Relaxed surfaces of BaRhIn (P21/c)

Miller indices refer to the conventional cell with roughly a = 7.1 Å, b = 6.9 Å, c = 9.1 Å, beta = 126.0°. A slab's termination, or an adsorbate's site, needn't be the most stable one. Unless it was free, the lattice is the bulk crystal's, which may come from another functional.

A (21-1) slab (16 Ba, 16 In and 16 Rh atoms), relaxed in r2SCAN+rVV10:
48
Lattice="10.0686 0 0 -0.0715 11.3532 0 0 0 28.6076" pbc="T T F"
In 5.933 5.985 8.034
In 4.783 1.613 8.821
Ba 3.094 7.916 9.125
Rh 4.627 4.158 9.318
Ba 8.108 8.741 9.574
Rh 3.798 10.833 9.998
Ba 1.617 3.028 10.078
Ba 7.297 3.656 10.343
Rh 6.414 0.175 10.491
Rh 5.507 6.803 10.512
In 1.426 10.539 10.915
In 0.029 6.079 11.503
In 5.298 9.278 11.489
In 4.038 4.962 11.72
Rh 9.992 8.62 11.938
Ba 8.254 0.252 12.261
Ba 4.17 1.19 12.544
Rh 9.175 3.784 12.598
Rh 1.714 4.372 12.706
Ba 6.886 6.699 13.257
Ba 2.603 7.872 13.304
Rh 0.731 10.922 13.447
In 0.805 2.151 13.915
In 7.157 3.119 14.115
In 9.366 8.929 14.492
In 5.65 9.896 14.693
Rh 5.725 1.125 15.16
Ba 3.853 4.176 15.303
Ba 9.638 5.348 15.351
Rh 4.741 7.675 15.901
Rh 7.349 8.264 16.01
Ba 2.285 10.858 16.063
Ba 8.342 0.443 16.346
Rh 6.532 3.428 16.67
In 2.417 7.085 16.887
In 1.157 2.77 17.119
In 6.426 5.969 17.105
In 5.029 1.509 17.693
Rh 0.112 0.52 18.116
Rh 0.949 5.245 18.096
Ba 9.227 8.391 18.264
Ba 4.838 9.02 18.53
Rh 2.657 1.215 18.609
Ba 8.416 3.306 19.033
Rh 1.828 7.89 19.29
Ba 3.361 4.132 19.483
In 1.673 10.435 19.786
In 0.522 6.062 20.573

A (21-1) slab (24 Ba, 24 In and 24 Rh atoms), relaxed in r2SCAN+rVV10:
72
Lattice="10.0686 0 0 -0.0715 11.3532 0 0 0 34.605" pbc="T T F"
In 5.89 5.999 8.024
In 4.769 1.622 8.822
Ba 3.03 7.852 9.18
Rh 4.607 4.168 9.335
Ba 8.099 8.737 9.571
Rh 3.788 10.814 9.954
Ba 1.617 3.075 10.062
Ba 7.314 3.664 10.287
Rh 6.398 0.166 10.477
Rh 5.495 6.788 10.513
In 1.428 10.565 10.92
In 5.275 9.271 11.458
In 0.038 6.094 11.553
In 4.074 4.932 11.768
Rh 10.013 8.637 11.964
Ba 8.237 0.221 12.257
Ba 4.138 1.184 12.514
Rh 9.17 3.8 12.621
Rh 1.728 4.372 12.734
Ba 6.906 6.739 13.261
Ba 2.623 7.87 13.346
Rh 0.736 10.895 13.472
In 0.805 2.112 13.815
In 7.03 3.167 13.962
In 9.431 8.896 14.549
In 5.615 9.96 14.629
Rh 5.673 1.181 15.113
Ba 3.681 4.173 15.328
Ba 9.626 5.178 15.453
Rh 4.656 7.744 15.808
Rh 7.3 8.317 15.902
Ba 2.325 10.902 16.14
Ba 8.364 0.513 16.298
Rh 6.413 3.503 16.507
In 6.348 6.055 16.961
In 2.413 7.204 16.956
In 5.061 1.523 17.649
In 1.126 2.672 17.644
Rh 1.061 5.223 18.098
Ba 9.179 8.214 18.307
Ba 5.078 9.178 18.465
Rh 0.174 0.409 18.703
Rh 2.818 0.982 18.797
Ba 7.916 3.549 19.152
Ba 3.793 4.554 19.277
Rh 1.801 7.545 19.492
In 1.787 10.12 19.976
In 8.04 11.184 20.056
In 0.444 5.559 20.643
In 6.669 6.614 20.79
Rh 6.666 9.184 21.133
Ba 4.851 0.856 21.259
Ba 0.568 1.987 21.344
Rh 5.746 4.354 21.871
Rh 8.373 4.927 21.984
Ba 3.336 7.542 22.091
Ba 9.306 8.505 22.348
Rh 7.53 0.089 22.641
In 3.4 3.794 22.837
In 7.436 2.633 23.052
In 2.127 10.809 23.147
In 5.974 9.515 23.685
Rh 1.979 1.939 24.092
Rh 1.076 8.56 24.128
Ba 0.16 5.063 24.318
Ba 5.857 5.651 24.543
Rh 3.615 9.266 24.651
Ba 9.372 11.342 25.034
Rh 2.867 4.559 25.27
Ba 4.444 0.875 25.425
In 2.705 7.104 25.783
In 1.584 2.728 26.581
